Relaxed structures: R-3c AlF3(10-14) on P-4m2 InGaAs2(112) [zincblende (110)]

3 cells of AlF3(10-14) on 2 of InGaAs2(112), with [3-2-1-1] along [11-1]; the film is strained by −0.2% and −2.2% in the plane and −0.1% along its normal. The learned potential PET-MAD placed the film on the substrate, for up to three pairs of terminations. DFT then relaxed up to 6 Å on each side of the interface, with the rest of the substrate held and the rest of the film rigid, and the same atoms of each slab alone.

The strained slab of R-3c AlF3(10-14) alone (48 Al and 144 F atoms), relaxed in r2SCAN+rVV10:
192
Lattice="0 8.3214 0 -11.6777 0 0 0 0 33.6" pbc="T T F"
F -10.856 3.939 6.838
F -6.432 4.941 6.836
F -2.619 2.182 6.882
F -3.043 6.693 6.873
F -10.466 7.762 6.904
F -6.849 1.022 6.957
Al -11.35 4.655 8.238
Al -5.612 4.726 8.243
Al -9.536 7.509 8.241
F -2.177 0.218 8.317
F -8.937 0.873 8.268
Al -7.43 1.842 8.262
Al -1.736 1.953 8.254
F -6.058 2.984 8.305
F -1.147 3.639 8.306
F -9.946 5.767 8.283
F -5.052 6.423 8.31
Al -3.568 7.423 8.252
F -4.539 0.37 9.101
F -0.218 1.458 9.101
F -8.41 3.118 9.098
F -4.108 4.236 9.106
F -0.641 5.916 9.093
F -8.018 7.012 9.092
F -2.66 2.238 9.734
F -10.768 3.864 9.709
F -6.552 5.015 9.711
F -2.992 6.632 9.727
F -10.433 7.795 9.735
F -6.889 1.082 9.757
Al -11.313 0.707 10.669
Al -5.426 0.668 10.675
F -9.865 1.744 10.682
F -4.941 2.384 10.691
Al -9.316 3.442 10.659
Al -3.53 3.477 10.673
F -2.086 4.52 10.692
F -8.83 5.158 10.672
Al -1.533 6.219 10.665
Al -7.423 6.254 10.656
F -5.974 7.293 10.68
F -1.044 7.937 10.681
F -3.992 0.201 11.63
F -0.554 1.902 11.634
F -7.88 2.985 11.631
F -4.439 4.686 11.631
F -0.092 5.757 11.628
F -8.333 7.453 11.632
F -6.36 1.005 12.195
F -2.916 2.703 12.196
F -10.256 3.782 12.182
F -6.809 5.467 12.181
F -2.481 6.544 12.185
F -10.7 8.246 12.191
F -1.992 0.518 13.171
F -8.724 1.145 13.16
Al -7.302 2.215 13.158
Al -1.459 2.216 13.159
F -5.885 3.292 13.171
F -0.939 3.919 13.16
Al -11.195 4.989 13.158
Al -5.351 4.989 13.159
F -9.777 6.066 13.171
F -4.832 6.693 13.16
Al -9.244 7.763 13.159
Al -3.41 7.763 13.158
F -4.336 0.63 14.145
F -0.026 1.735 14.143
F -8.229 3.404 14.145
F -3.918 4.508 14.143
F -0.444 6.178 14.145
F -7.811 7.282 14.143
F -6.699 1.419 14.658
F -2.404 2.528 14.659
F -10.592 4.192 14.658
F -6.297 5.302 14.659
F -2.807 6.966 14.658
F -10.189 8.076 14.659
Al -11.114 0.943 15.651
Al -5.271 0.943 15.652
F -9.697 2.019 15.664
F -4.752 2.646 15.653
Al -9.164 3.717 15.652
Al -3.329 3.717 15.651
F -1.912 4.793 15.664
F -8.644 5.42 15.653
Al -7.222 6.49 15.651
Al -1.379 6.491 15.652
F -5.804 7.567 15.664
F -0.859 8.194 15.653
F -3.838 0.462 16.636
F -0.364 2.131 16.638
F -7.731 3.236 16.636
F -4.256 4.905 16.638
F -11.623 6.01 16.636
F -8.149 7.679 16.638
F -10.512 0.146 17.151
F -6.216 1.255 17.152
F -2.727 2.92 17.151
F -10.109 4.029 17.152
F -6.619 5.694 17.151
F -2.324 6.803 17.152
F -8.564 1.374 18.146
Al -7.142 2.444 18.144
Al -1.298 2.444 18.145
F -0.779 4.148 18.146
Al -11.034 5.218 18.144
Al -5.191 5.218 18.145
F -4.671 6.921 18.146
Al -9.084 7.992 18.145
Al -3.249 7.992 18.144
F -1.832 0.746 18.157
F -5.724 3.52 18.157
F -9.617 6.294 18.157
F -4.176 0.859 19.131
F -11.543 1.963 19.129
F -8.069 3.632 19.131
F -3.758 4.737 19.129
F -0.283 6.406 19.131
F -7.65 7.511 19.129
F -6.539 1.647 19.645
F -2.244 2.757 19.646
F -10.431 4.421 19.645
F -6.136 5.53 19.646
F -2.646 7.195 19.645
F -10.029 8.304 19.646
F -0.699 0.101 20.64
Al -10.954 1.171 20.638
Al -5.111 1.172 20.639
F -4.591 2.875 20.64
Al -9.003 3.945 20.639
Al -3.169 3.945 20.638
F -8.484 5.649 20.64
Al -7.061 6.719 20.638
Al -1.218 6.719 20.639
F -9.537 2.248 20.651
F -1.752 5.021 20.651
F -5.644 7.795 20.651
F -3.654 0.698 21.611
F -0.212 2.39 21.605
F -7.547 3.472 21.611
F -4.104 5.164 21.605
F -11.439 6.245 21.611
F -7.997 7.938 21.605
F -10.375 0.403 22.169
F -6.025 1.474 22.169
F -2.59 3.177 22.169
F -9.918 4.247 22.169
F -6.482 5.95 22.169
F -2.133 7.021 22.169
F -1.631 0.998 23.117
F -8.389 1.646 23.107
Al -6.937 2.682 23.134
Al -1.146 2.717 23.131
F -5.524 3.772 23.117
F -0.604 4.42 23.107
Al -10.83 5.456 23.134
Al -5.038 5.491 23.131
F -9.416 6.546 23.117
F -4.497 7.193 23.107
Al -3.045 8.23 23.134
Al -8.931 8.265 23.131
F -3.91 1.147 24.084
F -11.368 2.308 24.075
F -7.803 3.921 24.084
F -3.582 5.082 24.075
F -0.018 6.695 24.084
F -7.475 7.856 24.075
F -9.824 0.255 24.698
F -6.355 1.929 24.7
F -2.039 3.029 24.698
F -10.248 4.703 24.7
F -5.931 5.803 24.698
F -2.463 7.477 24.7
F -0.507 0.399 25.483
F -9.309 2.517 25.49
F -4.4 3.172 25.483
F -1.524 5.291 25.49
F -8.293 5.946 25.483
F -5.417 8.065 25.49
Al -4.847 1.437 25.562
Al -10.796 1.518 25.556
Al -8.739 4.211 25.562
Al -3.01 4.292 25.556
Al -0.954 6.984 25.562
Al -6.903 7.066 25.556
F -4.05 1.228 26.992
F -11.294 2.228 26.96
F -7.942 4.001 26.992
F -3.509 5.002 26.96
F -0.157 6.775 26.992
F -7.401 7.775 26.96

The interface (48 Al, 44 As, 144 F, 22 Ga and 22 In atoms), relaxed in r2SCAN+rVV10:
280
Lattice="0 8.3214 0 -11.6777 0 0 0 0 56" pbc="T T F"
As -7.367 1.678 6.555
As -1.529 1.678 6.555
As -7.596 6.077 6.716
As -1.758 6.077 6.716
In -6.252 3.92 7.294
In -0.413 3.92 7.294
Ga -6.257 8.002 7.36
Ga -0.419 8.002 7.36
In -8.735 1.801 8.829
In -2.896 1.801 8.829
Ga -8.751 5.968 8.906
Ga -2.912 5.968 8.906
As -10.212 7.96 8.896
As -4.373 7.96 8.896
As -10.202 3.971 9.064
As -4.363 3.971 9.064
As -7.308 5.916 10.947
As -1.469 5.916 10.947
As -7.345 1.921 11.088
As -1.506 1.921 11.088
Ga -5.856 3.903 11.06
Ga -0.017 3.903 11.06
In -5.857 8.094 11.065
In -0.018 8.094 11.065
As -10.218 3.852 13.036
As -4.379 3.852 13.036
Ga -8.758 1.857 13.119
Ga -2.919 1.857 13.119
In -8.758 6.018 13.119
In -2.919 6.018 13.119
As -10.218 8.183 13.203
As -4.379 8.183 13.203
As -7.299 1.804 15.116
As -1.46 1.804 15.116
In -5.839 3.969 15.199
In 0 3.969 15.199
Ga -5.839 8.13 15.199
Ga 0 8.13 15.199
As -7.299 6.135 15.283
As -1.46 6.135 15.283
As -10.218 8.077 17.196
As -4.379 8.077 17.196
In -8.758 1.921 17.279
In -2.919 1.921 17.279
Ga -8.758 6.082 17.279
Ga -2.919 6.082 17.279
As -10.218 4.086 17.363
As -4.379 4.086 17.363
As -7.299 6.028 19.276
As -1.46 6.028 19.276
As -7.299 2.038 19.443
As -1.46 2.038 19.443
Ga -5.839 4.033 19.36
Ga 0 4.033 19.36
In -5.839 8.194 19.36
In 0 8.194 19.36
Ga -8.758 1.985 21.44
Ga -2.919 1.985 21.44
As -10.218 3.98 21.356
As -4.379 3.98 21.356
In -8.758 6.145 21.44
In -2.919 6.145 21.44
As -10.218 8.311 21.523
As -4.379 8.311 21.523
As -7.389 1.925 23.526
As -1.502 1.881 23.485
In -0.015 4.031 23.488
In -5.902 4.073 23.461
Ga -11.661 8.242 23.517
Ga -5.892 8.274 23.466
As -1.427 6.234 23.597
As -7.324 6.261 23.625
As -4.364 8.147 25.397
As -4.338 4.251 25.541
As -10.233 8.145 25.536
As -10.216 4.183 25.641
Ga -2.861 6.236 25.612
In -3.003 2.03 25.67
Ga -8.757 6.165 25.671
In -8.788 1.97 25.831
Ga -6.04 4.103 27.233
Ga -0.337 4.366 27.262
In -6.058 7.951 27.312
In -0.235 0.014 27.53
As -7.041 1.971 27.812
As -1.515 2.312 27.796
As -7.567 5.919 27.848
As -1.796 6.249 27.831
F -9.931 7.977 28.789
F -10.783 4.55 28.858
F -4.958 4.054 29.015
F -4.672 7.748 29.095
F -0.538 0.455 29.825
F -9.296 2.387 29.777
F -7.998 0.208 30.322
F -3.007 0.802 30.273
Al -7.719 2.023 30.302
Al -1.518 1.807 30.351
F -7.029 3.726 30.426
Al -3.608 7.466 30.403
Al -9.525 7.649 30.407
F -0.205 3.035 30.492
Al -11.163 4.636 30.516
Al -5.544 4.681 30.491
F -4.119 5.766 30.472
F -10.779 6.378 30.461
F -6.111 1.485 31.254
F -2.586 3.066 31.254
F -6.434 5.95 31.324
F -2.16 7.016 31.334
F -10.317 0.449 31.469
F -9.782 4.274 31.461
F -0.643 5.06 31.793
F -8.772 6.683 31.758
F -4.584 7.846 31.826
F -4.915 3.851 31.877
F -1.096 1.219 32.039
F -8.335 2.229 32.041
Al -5.487 0.745 32.802
F -4.012 1.741 32.841
Al -3.438 3.417 32.829
F -2.932 5.125 32.826
F -6.88 7.965 32.843
Al -11.304 0.726 32.929
F -10.741 2.424 32.922
F -7.868 4.554 32.933
Al -1.539 6.242 32.854
Al -7.386 6.263 32.855
F -0.131 7.321 32.873
Al -9.268 3.433 32.95
F -6.364 1.917 33.846
F -2.036 2.991 33.849
F -2.464 7.424 33.843
F -9.852 0.236 33.883
F -10.219 4.678 33.874
F -5.943 5.804 33.854
F -4.394 3.811 34.346
F -0.915 5.446 34.344
F -8.34 6.58 34.342
F -4.814 8.248 34.328
F -0.523 0.987 34.449
F -8.74 2.688 34.464
F -7.815 0.52 35.383
F -2.87 1.147 35.372
Al -7.282 2.217 35.371
Al -1.448 2.217 35.37
F -0.03 3.293 35.383
F -6.762 3.921 35.372
Al -11.175 4.991 35.371
Al -5.34 4.991 35.37
F -3.923 6.067 35.383
F -10.655 6.695 35.372
Al -9.233 7.765 35.37
Al -3.389 7.765 35.371
F -10.16 0.632 36.357
F -5.849 1.736 36.355
F -2.374 3.406 36.357
F -9.741 4.51 36.355
F -6.267 6.179 36.357
F -1.956 7.284 36.355
F -0.845 1.42 36.87
F -8.227 2.53 36.871
F -4.737 4.194 36.87
F -0.442 5.303 36.871
F -8.63 6.968 36.87
F -4.335 8.077 36.871
Al -11.094 0.945 37.864
Al -5.26 0.945 37.863
F -3.842 2.021 37.876
F -10.575 2.648 37.865
Al -9.152 3.718 37.863
Al -3.309 3.719 37.864
F -7.735 4.795 37.876
F -2.79 5.422 37.865
Al -7.202 6.492 37.864
Al -1.367 6.492 37.863
F -11.628 7.568 37.876
F -6.682 8.196 37.865
F -9.661 0.464 38.848
F -1.876 3.238 38.848
F -5.769 6.011 38.848
F -6.187 2.133 38.85
F -10.079 4.907 38.85
F -2.294 7.681 38.85
F -4.657 0.148 39.364
F -0.362 1.257 39.365
F -8.55 2.921 39.364
F -4.254 4.031 39.365
F -0.765 5.695 39.364
F -8.147 6.805 39.365
F -7.655 0.748 40.37
F -2.709 1.376 40.359
Al -7.122 2.446 40.358
Al -1.287 2.446 40.357
F -11.547 3.522 40.37
F -6.602 4.149 40.359
Al -11.014 5.22 40.358
Al -5.18 5.219 40.357
F -3.762 6.296 40.37
F -10.495 6.923 40.359
Al -9.072 7.993 40.357
Al -3.229 7.994 40.358
F -9.999 0.86 41.343
F -5.688 1.965 41.341
F -2.214 3.634 41.343
F -9.581 4.739 41.341
F -6.107 6.408 41.343
F -1.796 7.513 41.341
F -0.684 1.649 41.857
F -8.067 2.758 41.858
F -4.577 4.423 41.857
F -0.282 5.532 41.858
F -8.469 7.196 41.857
F -4.174 8.306 41.858
Al -5.1 1.173 42.85
Al -8.992 3.947 42.85
Al -1.207 6.721 42.85
F -6.522 0.103 42.852
Al -10.934 1.173 42.851
F -3.682 2.249 42.863
F -10.414 2.877 42.852
Al -3.149 3.947 42.851
F -7.575 5.023 42.863
F -2.629 5.651 42.852
Al -7.041 6.721 42.851
F -11.467 7.797 42.863
F -9.487 0.705 43.845
F -6.049 2.388 43.799
F -1.702 3.479 43.845
F -9.942 5.162 43.799
F -5.595 6.252 43.845
F -2.156 7.936 43.799
F -4.516 0.4 44.376
F -0.178 1.478 44.386
F -8.408 3.174 44.376
F -4.07 4.252 44.386
F -0.623 5.948 44.376
F -7.963 7.026 44.386
F -7.46 0.976 45.332
F -2.538 1.629 45.32
Al -6.965 2.697 45.329
F -11.353 3.749 45.332
F -6.431 4.402 45.32
Al -10.857 5.471 45.329
F -3.568 6.523 45.332
F -10.323 7.176 45.32
Al -3.072 8.244 45.329
Al -1.101 2.679 45.36
Al -4.993 5.452 45.36
Al -8.886 8.226 45.36
F -5.487 2.26 46.237
F -9.38 5.034 46.237
F -1.595 7.807 46.237
F -9.723 1.125 46.367
F -1.938 3.899 46.367
F -5.83 6.673 46.367
F -3.944 0.211 46.896
F -0.519 1.914 46.918
F -7.836 2.985 46.896
F -4.412 4.688 46.918
F -0.051 5.758 46.896
F -8.305 7.462 46.918
F -6.26 0.334 47.741
Al -4.911 1.496 47.73
F -3.405 2.449 47.652
F -10.153 3.108 47.741
Al -8.804 4.269 47.73
F -7.297 5.222 47.652
F -2.368 5.882 47.741
Al -1.019 7.043 47.73
F -11.19 7.996 47.652
Al -10.736 1.406 47.82
Al -2.951 4.18 47.82
Al -6.843 6.954 47.82
F -5.451 2.336 49.047
F -9.344 5.11 49.047
F -1.559 7.884 49.047
F -10.362 1.285 49.413
F -2.577 4.059 49.413
F -6.469 6.833 49.413

The strained slab of R-3c AlF3(10-14) alone (48 Al and 144 F atoms), relaxed in r2SCAN+rVV10:
192
Lattice="0 8.3214 0 -11.6777 0 0 0 0 33.6" pbc="T T F"
F -5.048 3.991 6.712
F -4.493 7.718 6.727
F -1.051 1.05 6.835
F -8.55 2.232 6.824
F -0.632 4.954 6.751
F -8.859 6.668 6.772
Al -7.6 1.967 8.149
Al -11.456 4.722 8.144
Al -5.521 4.667 8.136
Al -9.41 7.426 8.134
Al -3.667 7.505 8.135
F -8.018 0.226 8.183
F -3.112 0.886 8.187
Al -1.608 1.859 8.162
F -0.226 2.986 8.198
F -6.995 3.644 8.191
F -4.115 5.769 8.221
F -10.885 6.416 8.19
F -10.386 0.366 8.991
F -6.072 1.466 8.989
F -2.585 3.137 8.996
F -9.946 4.224 8.993
F -6.497 5.92 8.985
F -2.16 7.016 8.992
F -8.494 2.237 9.641
F -4.937 3.869 9.602
F -0.704 5.013 9.622
F -8.836 6.644 9.61
F -4.611 7.809 9.597
F -1.062 1.095 9.652
Al -11.268 0.682 10.564
Al -5.48 0.713 10.553
F -4.036 1.757 10.575
F -10.781 2.4 10.577
Al -9.369 3.486 10.565
Al -3.486 3.457 10.554
F -7.922 4.527 10.58
F -2.997 5.173 10.567
Al -7.382 6.229 10.558
Al -1.577 6.259 10.559
F -0.127 7.303 10.58
F -6.891 7.947 10.576
F -9.832 0.223 11.529
F -6.389 1.912 11.525
F -2.054 2.989 11.524
F -10.28 4.694 11.524
F -5.94 5.767 11.522
F -2.494 7.461 11.528
F -0.524 1.005 12.089
F -8.757 2.706 12.086
F -4.424 3.794 12.07
F -0.964 5.473 12.079
F -8.321 6.56 12.076
F -4.855 8.245 12.066
Al -7.3 2.22 13.05
Al -1.466 2.22 13.049
Al -11.193 4.994 13.05
Al -5.358 4.994 13.049
Al -9.251 7.768 13.049
Al -3.408 7.768 13.05
F -7.834 0.523 13.062
F -2.888 1.15 13.051
F -0.048 3.296 13.062
F -6.781 3.924 13.051
F -3.941 6.07 13.062
F -10.673 6.698 13.051
F -10.178 0.635 14.036
F -5.867 1.74 14.033
F -2.393 3.409 14.036
F -9.76 4.513 14.033
F -6.285 6.183 14.036
F -1.974 7.287 14.033
F -0.863 1.423 14.549
F -8.245 2.533 14.55
F -4.755 4.197 14.549
F -0.46 5.307 14.55
F -8.648 6.971 14.549
F -4.353 8.08 14.55
Al -11.113 0.948 15.543
Al -5.278 0.948 15.542
F -10.593 2.651 15.544
Al -9.171 3.721 15.542
Al -3.328 3.722 15.543
F -2.808 5.425 15.544
Al -7.22 6.495 15.543
Al -1.386 6.495 15.542
F -6.7 8.199 15.544
F -3.861 2.024 15.555
F -7.753 4.798 15.555
F -11.646 7.571 15.555
F -9.679 0.467 16.526
F -6.205 2.136 16.529
F -1.894 3.241 16.526
F -10.098 4.91 16.529
F -5.787 6.014 16.526
F -2.313 7.684 16.529
F -4.675 0.151 17.042
F -0.38 1.26 17.043
F -8.568 2.925 17.042
F -4.273 4.034 17.043
F -0.783 5.698 17.042
F -8.165 6.808 17.043
F -7.673 0.751 18.048
F -2.728 1.379 18.037
Al -7.14 2.449 18.036
Al -1.305 2.449 18.035
F -11.566 3.525 18.048
F -6.62 4.152 18.037
Al -11.033 5.223 18.036
Al -5.198 5.223 18.035
F -3.781 6.299 18.048
F -10.513 6.926 18.037
Al -9.091 7.996 18.035
Al -3.247 7.997 18.036
F -10.018 0.864 19.022
F -5.707 1.968 19.02
F -2.232 3.637 19.022
F -9.599 4.742 19.02
F -6.125 6.411 19.022
F -1.814 7.516 19.02
F -0.703 1.652 19.535
F -8.085 2.761 19.536
F -4.595 4.426 19.535
F -0.3 5.535 19.536
F -8.488 7.2 19.535
F -4.192 8.309 19.536
F -6.54 0.106 20.53
Al -10.952 1.176 20.529
Al -5.118 1.176 20.528
F -3.7 2.252 20.541
F -10.433 2.88 20.53
Al -9.01 3.95 20.528
Al -3.167 3.95 20.529
F -7.593 5.026 20.541
F -2.648 5.654 20.53
Al -7.06 6.724 20.529
Al -1.225 6.724 20.528
F -11.486 7.8 20.541
F -9.505 0.708 21.523
F -6.067 2.391 21.477
F -1.72 3.482 21.523
F -9.96 5.165 21.477
F -5.613 6.255 21.523
F -2.175 7.939 21.477
F -4.534 0.403 22.054
F -0.196 1.481 22.064
F -8.426 3.177 22.054
F -4.088 4.255 22.064
F -0.641 5.951 22.054
F -7.981 7.029 22.064
F -7.478 0.979 23.011
F -2.556 1.632 22.998
Al -6.983 2.7 23.008
Al -1.119 2.682 23.039
F -11.371 3.752 23.011
F -6.449 4.406 22.998
Al -10.875 5.474 23.008
Al -5.012 5.455 23.039
F -3.586 6.526 23.011
F -10.341 7.179 22.998
Al -8.904 8.229 23.039
Al -3.09 8.248 23.008
F -5.506 2.263 23.915
F -9.398 5.037 23.915
F -1.613 7.811 23.915
F -9.741 1.128 24.046
F -1.956 3.902 24.046
F -5.849 6.676 24.046
F -3.962 0.214 24.575
F -0.538 1.917 24.596
F -7.855 2.988 24.575
F -4.43 4.691 24.596
F -0.07 5.762 24.575
F -8.323 7.465 24.596
F -3.423 2.452 25.33
F -7.316 5.225 25.33
F -11.208 7.999 25.33
F -6.278 0.337 25.419
Al -4.929 1.499 25.408
F -10.171 3.111 25.419
Al -8.822 4.273 25.408
F -2.386 5.885 25.419
Al -1.037 7.046 25.408
Al -10.754 1.409 25.499
Al -2.969 4.183 25.499
Al -6.862 6.957 25.499
F -5.47 2.339 26.726
F -9.362 5.113 26.726
F -1.577 7.887 26.726
F -10.38 1.288 27.091
F -2.595 4.062 27.091
F -6.488 6.836 27.091

The strained slab of R-3c AlF3(10-14) alone (48 Al and 144 F atoms), relaxed in r2SCAN+rVV10:
192
Lattice="0 8.3214 0 -11.6777 0 0 0 0 33.6" pbc="T T F"
F -10.088 0.136 6.844
F -2.245 2.802 6.775
F -2.813 7.409 6.762
F -6.537 1.78 6.851
F -10.426 4.564 6.857
F -6.221 5.71 6.865
F -8.046 0.354 8.237
Al -7.461 2.043 8.193
Al -1.749 2.119 8.191
F -0.268 3.133 8.242
F -7.041 3.785 8.229
Al -11.349 4.815 8.202
Al -5.658 4.917 8.201
F -4.162 5.903 8.241
F -10.926 6.559 8.239
Al -3.61 7.606 8.187
Al -9.539 7.686 8.195
F -3.149 1.012 8.273
F -0.772 0.863 9.039
F -8.98 2.546 9.039
F -4.683 3.642 9.04
F -1.195 5.318 9.036
F -8.565 6.415 9.036
F -5.114 8.093 9.041
F -2.656 7.309 9.642
F -10.099 0.138 9.677
F -6.563 1.771 9.681
F -2.328 2.924 9.651
F -10.44 4.536 9.68
F -6.214 5.684 9.682
Al -5.686 0.525 10.613
Al -11.56 0.555 10.609
F -4.27 1.615 10.623
F -11.015 2.253 10.627
Al -9.569 3.292 10.608
Al -3.779 3.329 10.601
F -8.163 4.383 10.628
F -3.232 5.026 10.617
Al -7.675 6.102 10.61
Al -1.79 6.074 10.6
F -0.376 7.163 10.619
F -7.137 7.805 10.632
F -1.321 1.02 11.565
F -8.661 2.086 11.566
F -5.206 3.792 11.573
F -0.877 4.868 11.566
F -9.116 6.556 11.57
F -4.775 7.638 11.572
F -10.63 0.227 12.13
F -6.291 1.304 12.137
F -2.841 2.996 12.123
F -10.187 4.076 12.124
F -6.742 5.771 12.131
F -2.403 6.858 12.121
F -8.27 0.082 13.099
F -3.325 0.71 13.11
Al -7.75 1.786 13.098
Al -1.907 1.786 13.097
F -0.485 2.856 13.099
F -7.217 3.483 13.11
Al -11.643 4.559 13.098
Al -5.8 4.56 13.097
F -4.378 5.63 13.099
F -11.11 6.257 13.11
Al -9.692 7.333 13.097
Al -3.858 7.333 13.098
F -0.98 0.597 14.084
F -9.184 2.267 14.082
F -4.873 3.371 14.084
F -1.399 5.04 14.082
F -8.765 6.145 14.084
F -5.291 7.814 14.082
F -6.805 1.473 14.598
F -2.51 2.583 14.598
F -10.698 4.247 14.598
F -6.403 5.356 14.598
F -2.913 7.021 14.598
F -10.295 8.13 14.598
Al -5.88 0.285 15.591
Al -0.046 0.284 15.591
F -4.458 1.355 15.593
F -11.19 1.982 15.603
Al -9.773 3.058 15.591
Al -3.938 3.058 15.591
F -8.35 4.128 15.593
F -3.405 4.756 15.603
Al -7.831 5.832 15.591
Al -1.988 5.832 15.591
F -0.565 6.902 15.593
F -7.298 7.53 15.603
F -1.479 0.765 16.575
F -8.846 1.87 16.577
F -5.371 3.539 16.575
F -1.061 4.644 16.577
F -9.264 6.313 16.575
F -4.953 7.418 16.577
F -6.483 1.081 17.091
F -2.993 2.746 17.092
F -10.376 3.855 17.091
F -6.886 5.52 17.092
F -2.59 6.629 17.091
F -10.778 8.293 17.092
F -3.485 0.481 18.097
Al -7.911 1.557 18.085
Al -2.068 1.557 18.084
F -0.645 2.627 18.086
F -7.378 3.255 18.097
Al -5.96 4.331 18.084
Al -0.126 4.331 18.085
F -4.538 5.401 18.086
F -11.27 6.029 18.097
Al -9.853 7.105 18.084
Al -4.018 7.105 18.085
F -8.431 8.175 18.086
F -1.141 0.369 19.07
F -9.344 2.038 19.068
F -5.033 3.143 19.07
F -1.559 4.812 19.068
F -8.926 5.916 19.07
F -5.452 7.586 19.068
F -6.966 1.245 19.585
F -2.671 2.354 19.584
F -10.858 4.019 19.585
F -6.563 5.128 19.584
F -3.073 6.792 19.585
F -10.456 7.902 19.584
Al -6.04 0.056 20.577
Al -0.206 0.056 20.578
F -4.618 1.126 20.579
F -11.351 1.754 20.59
Al -9.933 2.83 20.577
Al -4.098 2.83 20.578
F -8.511 3.9 20.579
F -3.565 4.527 20.59
Al -7.991 5.603 20.578
Al -2.148 5.604 20.577
F -0.726 6.674 20.579
F -7.458 7.301 20.59
F -8.995 1.627 21.549
F -1.209 4.401 21.549
F -5.102 7.175 21.549
F -1.649 0.525 21.569
F -5.542 3.299 21.569
F -9.435 6.072 21.569
F -6.623 0.819 22.107
F -3.175 2.519 22.102
F -10.516 3.592 22.107
F -7.067 5.293 22.102
F -2.73 6.366 22.107
F -10.96 8.066 22.102
F -0.825 2.384 23.039
F -4.718 5.158 23.039
F -8.611 7.931 23.039
F -3.686 0.255 23.056
Al -8.063 1.308 23.067
Al -2.259 1.319 23.08
F -7.578 3.029 23.056
Al -6.151 4.093 23.08
Al -0.277 4.082 23.067
F -11.471 5.803 23.056
Al -10.044 6.867 23.08
Al -4.17 6.856 23.067
F -9.518 1.697 24.021
F -1.733 4.471 24.021
F -5.626 7.244 24.021
F -1.425 0.072 24.053
F -5.318 2.846 24.053
F -9.21 5.62 24.053
F -7.198 0.996 24.64
F -2.826 2.072 24.642
F -11.09 3.77 24.64
F -6.718 4.846 24.642
F -3.305 6.544 24.64
F -10.611 7.62 24.642
F -4.84 0.849 25.404
F -11.606 1.508 25.369
F -8.733 3.623 25.404
F -3.821 4.281 25.369
F -0.948 6.396 25.404
F -7.713 7.055 25.369
Al -10.124 2.506 25.488
Al -4.318 2.565 25.511
Al -8.211 5.339 25.511
Al -2.339 5.28 25.488
Al -6.231 8.054 25.488
Al -0.426 8.113 25.511
F -9.707 1.872 26.95
F -1.922 4.646 26.95
F -5.815 7.419 26.95
F -4.827 2.708 27.066
F -8.72 5.482 27.066
F -0.934 8.256 27.066
